Relaxed structures: R-3m Ti5Al2C3(0001) on Fm-3m Au(100)

15 cells of Ti5Al2C3(0001) on 14 of Au(100), with [1-210] along [01-2]; the film is strained by +0.5% and −3.3% in the plane and +0.9% along its normal. The learned potential PET-MAD placed the film on the substrate, for up to three pairs of terminations. DFT then relaxed up to 6 Å on each side of the interface, with the rest of the substrate held and the rest of the film rigid, and the same atoms of each slab alone.

The interface (30 Al, 84 Au, 45 C and 75 Ti atoms), relaxed in r2SCAN+rVV10:
234
Lattice="2.9074 8.722 0 -11.6294 5.8147 0 0 0 40.32" pbc="T T F"
Au -1.451 1.448 6.988
Au -7.266 4.355 6.988
Au -4.358 4.355 6.988
Au -1.451 4.355 6.988
Au -10.173 7.262 6.988
Au -7.266 7.262 6.988
Au -4.358 7.262 6.988
Au -1.451 7.262 6.988
Au 1.456 7.262 6.988
Au -10.173 10.17 6.988
Au -7.266 10.17 6.988
Au -4.358 10.17 6.988
Au -1.451 10.17 6.988
Au -7.266 13.077 6.988
Au -2.906 2.9 9.025
Au 0.001 2.9 9.025
Au -8.721 5.807 9.025
Au -5.814 5.807 9.025
Au -2.906 5.807 9.025
Au 0.001 5.807 9.025
Au -8.721 8.715 9.025
Au -5.814 8.715 9.025
Au -2.906 8.715 9.025
Au 0.001 8.715 9.025
Au -8.721 11.622 9.025
Au -5.814 11.622 9.025
Au -2.906 11.622 9.025
Au -8.721 14.529 9.025
Au -1.447 1.457 11.093
Au -7.262 4.364 11.093
Au -4.354 4.364 11.093
Au -1.447 4.364 11.093
Au -10.169 7.271 11.093
Au -7.262 7.271 11.093
Au -4.354 7.271 11.093
Au -1.447 7.271 11.093
Au 1.46 7.271 11.093
Au -10.169 10.179 11.093
Au -7.262 10.179 11.093
Au -4.354 10.179 11.093
Au -1.447 10.179 11.093
Au -7.262 13.086 11.093
Au -2.914 2.868 13.148
Au 0.017 2.9 13.091
Au -2.923 5.747 13.145
Au -5.803 5.837 13.073
Au -8.722 5.878 13.117
Au -0.011 8.672 13.14
Au 2.891 8.71 13.133
Au -8.7 8.774 13.144
Au -5.791 11.669 13.148
Au -5.756 2.911 13.157
Au 0.002 5.797 13.164
Au -2.911 8.703 13.157
Au -5.828 8.779 13.154
Au -8.71 11.656 13.18
Au -7.164 4.489 15.076
Au -4.494 7.236 15.095
Au -1.417 1.368 15.228
Au -1.414 4.198 15.16
Au -1.611 7.088 15.246
Au 1.382 7.237 15.244
Au -10.22 7.343 15.182
Au -1.369 10.064 15.206
Au -4.274 10.272 15.217
Au -7.207 13.226 15.204
Au -7.374 7.404 15.315
Au -10.14 10.165 15.252
Au -7.211 10.306 15.255
Au -4.282 4.287 15.479
Au -5.933 5.98 17.246
Au -2.791 2.468 17.448
Au 0.195 2.846 17.449
Au -9.281 6.197 17.513
Au -0.644 8.201 17.537
Au 2.283 8.642 17.532
Au -8.461 9.062 17.479
Au -5.605 9.617 17.544
Au -1.836 5.244 17.614
Au 1.165 5.76 17.621
Au -3.563 7.514 17.614
Au -2.697 10.427 17.591
Au -7.549 11.988 17.606
Au -4.673 12.501 17.648
Al -1.06 1.676 19.431
Al -7.673 5.716 19.448
Al -9.76 7.98 19.434
Al -5.822 3.445 19.491
Al -3.035 3.989 19.513
Al -0.111 4.513 19.475
Al -4.864 6.251 19.517
Al -1.945 6.947 19.525
Al 0.935 7.518 19.497
Al -6.862 8.521 19.49
Al -3.965 9.195 19.531
Al -1.007 9.874 19.487
Al -8.833 10.834 19.498
Al -5.929 11.388 19.546
Al -7.754 13.816 19.476
Ti -2.649 2.243 21.747
Ti 0.251 2.822 21.73
Ti -7.515 3.974 21.741
Ti -4.599 4.56 21.729
Ti 1.207 5.735 21.736
Ti -9.436 6.299 21.736
Ti -6.534 6.884 21.738
Ti -0.72 8.067 21.749
Ti 2.194 8.638 21.736
Ti -8.481 9.212 21.745
Ti -2.664 10.38 21.75
Ti -7.518 12.113 21.744
Ti -1.692 5.153 21.75
Ti -3.627 7.47 21.759
Ti -5.574 9.783 21.763
C -4.278 2.827 22.84
C -1.367 3.412 22.841
C -9.131 4.566 22.84
C -6.223 5.146 22.837
C -3.312 5.733 22.846
C -0.404 6.322 22.844
C -11.057 6.897 22.833
C -8.157 7.474 22.837
C -2.341 8.647 22.849
C 0.574 9.228 22.841
C -10.099 9.806 22.837
C -7.196 10.38 22.849
C -4.284 10.965 22.847
C -9.13 12.714 22.84
C -5.25 8.052 22.851
Ti -1.046 1.666 24.13
Ti -5.897 3.409 24.13
Ti -2.989 3.991 24.131
Ti -0.081 4.573 24.13
Ti -7.835 5.732 24.13
Ti -4.929 6.312 24.133
Ti -2.019 6.899 24.135
Ti 0.889 7.482 24.131
Ti -9.773 8.059 24.128
Ti -6.868 8.638 24.135
Ti -3.958 9.223 24.137
Ti -1.048 9.809 24.133
Ti -8.808 10.968 24.131
Ti -5.899 11.549 24.133
Ti -7.835 13.875 24.13
C -2.666 2.246 25.43
C 0.241 2.827 25.43
C -7.512 3.99 25.43
C -4.604 4.572 25.43
C -1.697 5.153 25.43
C 1.21 5.735 25.43
C -9.45 6.316 25.43
C -6.543 6.897 25.43
C -3.635 7.479 25.43
C -0.728 8.06 25.43
C 2.179 8.642 25.43
C -8.481 9.223 25.43
C -5.574 9.805 25.43
C -2.666 10.386 25.43
C -7.512 12.131 25.43
Ti -4.287 2.832 26.528
Ti -1.379 3.414 26.528
Ti -9.132 4.577 26.528
Ti -6.225 5.158 26.528
Ti -3.318 5.739 26.528
Ti -0.41 6.321 26.528
Ti -11.071 6.902 26.528
Ti -8.163 7.484 26.528
Ti -5.256 8.065 26.528
Ti -2.349 8.647 26.528
Ti 0.559 9.228 26.528
Ti -10.101 9.81 26.528
Ti -7.194 10.391 26.528
Ti -4.287 10.973 26.528
Ti -9.132 12.717 26.528
Al -1.058 1.677 28.822
Al -5.904 3.421 28.822
Al -2.997 4.003 28.822
Al -0.089 4.584 28.822
Al -7.842 5.747 28.822
Al -4.935 6.328 28.822
Al -2.028 6.91 28.822
Al 0.88 7.491 28.822
Al -9.781 8.073 28.822
Al -6.873 8.654 28.822
Al -3.966 9.236 28.822
Al -1.058 9.817 28.822
Al -8.812 10.98 28.822
Al -5.904 11.562 28.822
Al -7.842 13.888 28.822
Ti -4.281 2.829 31.089
Ti -1.374 3.41 31.089
Ti -9.127 4.573 31.089
Ti -6.22 5.155 31.089
Ti -3.312 5.736 31.089
Ti -0.405 6.318 31.089
Ti -11.065 6.899 31.089
Ti -8.158 7.481 31.089
Ti -5.25 8.062 31.089
Ti -2.343 8.644 31.089
Ti 0.564 9.225 31.089
Ti -10.096 9.807 31.089
Ti -7.189 10.388 31.089
Ti -4.281 10.97 31.089
Ti -9.127 12.714 31.089
C -2.662 2.242 32.245
C 0.245 2.823 32.245
C -7.508 3.986 32.245
C -4.6 4.568 32.245
C -1.693 5.149 32.245
C 1.214 5.731 32.245
C -9.446 6.312 32.245
C -6.539 6.894 32.245
C -3.631 7.475 32.245
C -0.724 8.056 32.245
C 2.183 8.638 32.245
C -8.477 9.219 32.245
C -5.57 9.801 32.245
C -2.662 10.382 32.245
C -7.508 12.127 32.245
Ti -1.046 1.658 33.411
Ti -5.892 3.402 33.411
Ti -2.984 3.984 33.411
Ti -0.077 4.565 33.411
Ti -7.83 5.728 33.411
Ti -4.923 6.31 33.411
Ti -2.015 6.891 33.411
Ti 0.892 7.473 33.411
Ti -9.768 8.054 33.411
Ti -6.861 8.636 33.411
Ti -3.954 9.217 33.411
Ti -1.046 9.799 33.411
Ti -8.799 10.961 33.411
Ti -5.892 11.543 33.411
Ti -7.83 13.869 33.411

The strained slab of R-3m Ti5Al2C3(0001) alone (30 Al, 45 C and 75 Ti atoms), relaxed in r2SCAN+rVV10:
150
Lattice="2.9074 8.722 0 -11.6294 5.8147 0 0 0 28" pbc="T T F"
Al -0.958 1.598 7.036
Al -5.803 3.342 7.036
Al -2.897 3.924 7.035
Al 0.011 4.505 7.036
Al -7.741 5.668 7.035
Al -4.834 6.25 7.035
Al -1.927 6.832 7.035
Al 0.98 7.413 7.036
Al -9.68 7.994 7.034
Al -6.772 8.576 7.036
Al -3.865 9.157 7.035
Al -0.957 9.739 7.036
Al -8.711 10.902 7.036
Al -5.803 11.483 7.036
Al -7.742 13.808 7.035
Ti -2.597 2.204 9.289
Ti 0.311 2.786 9.289
Ti -7.442 3.948 9.289
Ti -4.535 4.53 9.289
Ti -1.628 5.112 9.289
Ti 1.28 5.693 9.289
Ti -9.38 6.274 9.289
Ti -6.473 6.856 9.289
Ti -3.566 7.438 9.289
Ti -0.659 8.019 9.289
Ti 2.249 8.6 9.289
Ti -8.411 9.182 9.289
Ti -5.504 9.763 9.289
Ti -2.597 10.345 9.289
Ti -7.442 12.089 9.289
C -4.215 2.79 10.393
C -1.308 3.372 10.393
C -9.06 4.534 10.393
C -6.153 5.116 10.393
C -3.246 5.697 10.393
C -0.339 6.279 10.393
C -10.999 6.86 10.393
C -8.091 7.442 10.393
C -5.184 8.023 10.393
C -2.277 8.605 10.393
C 0.631 9.186 10.393
C -10.03 9.768 10.393
C -7.122 10.349 10.393
C -4.215 10.931 10.393
C -9.061 12.675 10.393
Ti -0.986 1.628 11.683
Ti -5.832 3.374 11.684
Ti -2.924 3.955 11.684
Ti -0.017 4.537 11.684
Ti -7.77 5.699 11.684
Ti -4.863 6.281 11.684
Ti -1.955 6.862 11.684
Ti 0.952 7.444 11.683
Ti -9.708 8.026 11.684
Ti -6.801 8.607 11.684
Ti -3.893 9.188 11.684
Ti -0.986 9.77 11.684
Ti -8.739 10.933 11.684
Ti -5.832 11.514 11.684
Ti -7.77 13.841 11.684
C -2.602 2.212 12.984
C 0.305 2.793 12.984
C -7.448 3.956 12.984
C -4.54 4.538 12.984
C -1.633 5.119 12.984
C 1.274 5.701 12.984
C -9.386 6.282 12.984
C -6.479 6.864 12.984
C -3.571 7.445 12.984
C -0.664 8.027 12.984
C 2.243 8.608 12.984
C -8.417 9.189 12.984
C -5.509 9.771 12.984
C -2.602 10.352 12.984
C -7.448 12.097 12.984
Ti -4.223 2.798 14.082
Ti -1.315 3.38 14.082
Ti -9.068 4.543 14.082
Ti -6.161 5.124 14.082
Ti -3.253 5.705 14.082
Ti -0.346 6.287 14.082
Ti -11.006 6.868 14.082
Ti -8.099 7.45 14.082
Ti -5.192 8.031 14.082
Ti -2.284 8.613 14.082
Ti 0.623 9.194 14.082
Ti -10.037 9.776 14.082
Ti -7.13 10.357 14.082
Ti -4.223 10.939 14.082
Ti -9.068 12.683 14.082
Al -0.994 1.643 16.376
Al -5.84 3.387 16.376
Al -2.933 3.969 16.376
Al -0.025 4.55 16.376
Al -7.778 5.713 16.376
Al -4.871 6.294 16.376
Al -1.963 6.876 16.376
Al 0.944 7.457 16.376
Al -9.716 8.039 16.376
Al -6.809 8.62 16.376
Al -3.902 9.202 16.376
Al -0.994 9.783 16.376
Al -8.747 10.946 16.376
Al -5.84 11.528 16.376
Al -7.778 13.854 16.376
Ti -4.217 2.795 18.643
Ti -1.31 3.376 18.643
Ti -9.063 4.539 18.643
Ti -6.155 5.121 18.643
Ti -3.248 5.702 18.643
Ti -0.341 6.284 18.643
Ti -11.001 6.865 18.643
Ti -8.094 7.447 18.643
Ti -5.186 8.028 18.643
Ti -2.279 8.61 18.643
Ti 0.628 9.191 18.643
Ti -10.032 9.773 18.643
Ti -7.124 10.354 18.643
Ti -4.217 10.935 18.643
Ti -9.063 12.68 18.643
C -2.598 2.208 19.8
C 0.309 2.789 19.8
C -7.444 3.952 19.8
C -4.536 4.534 19.8
C -1.629 5.115 19.8
C 1.278 5.697 19.8
C -9.382 6.278 19.8
C -6.474 6.859 19.8
C -3.567 7.441 19.8
C -0.66 8.022 19.8
C 2.248 8.604 19.8
C -8.413 9.185 19.8
C -5.505 9.767 19.8
C -2.598 10.348 19.8
C -7.444 12.093 19.8
Ti -0.982 1.624 20.966
Ti -5.828 3.368 20.966
Ti -2.92 3.95 20.966
Ti -0.013 4.531 20.966
Ti -7.766 5.694 20.966
Ti -4.858 6.276 20.966
Ti -1.951 6.857 20.966
Ti 0.956 7.439 20.966
Ti -9.704 8.02 20.966
Ti -6.797 8.601 20.966
Ti -3.889 9.183 20.966
Ti -0.982 9.764 20.966
Ti -8.735 10.927 20.966
Ti -5.828 11.509 20.966
Ti -7.766 13.835 20.966
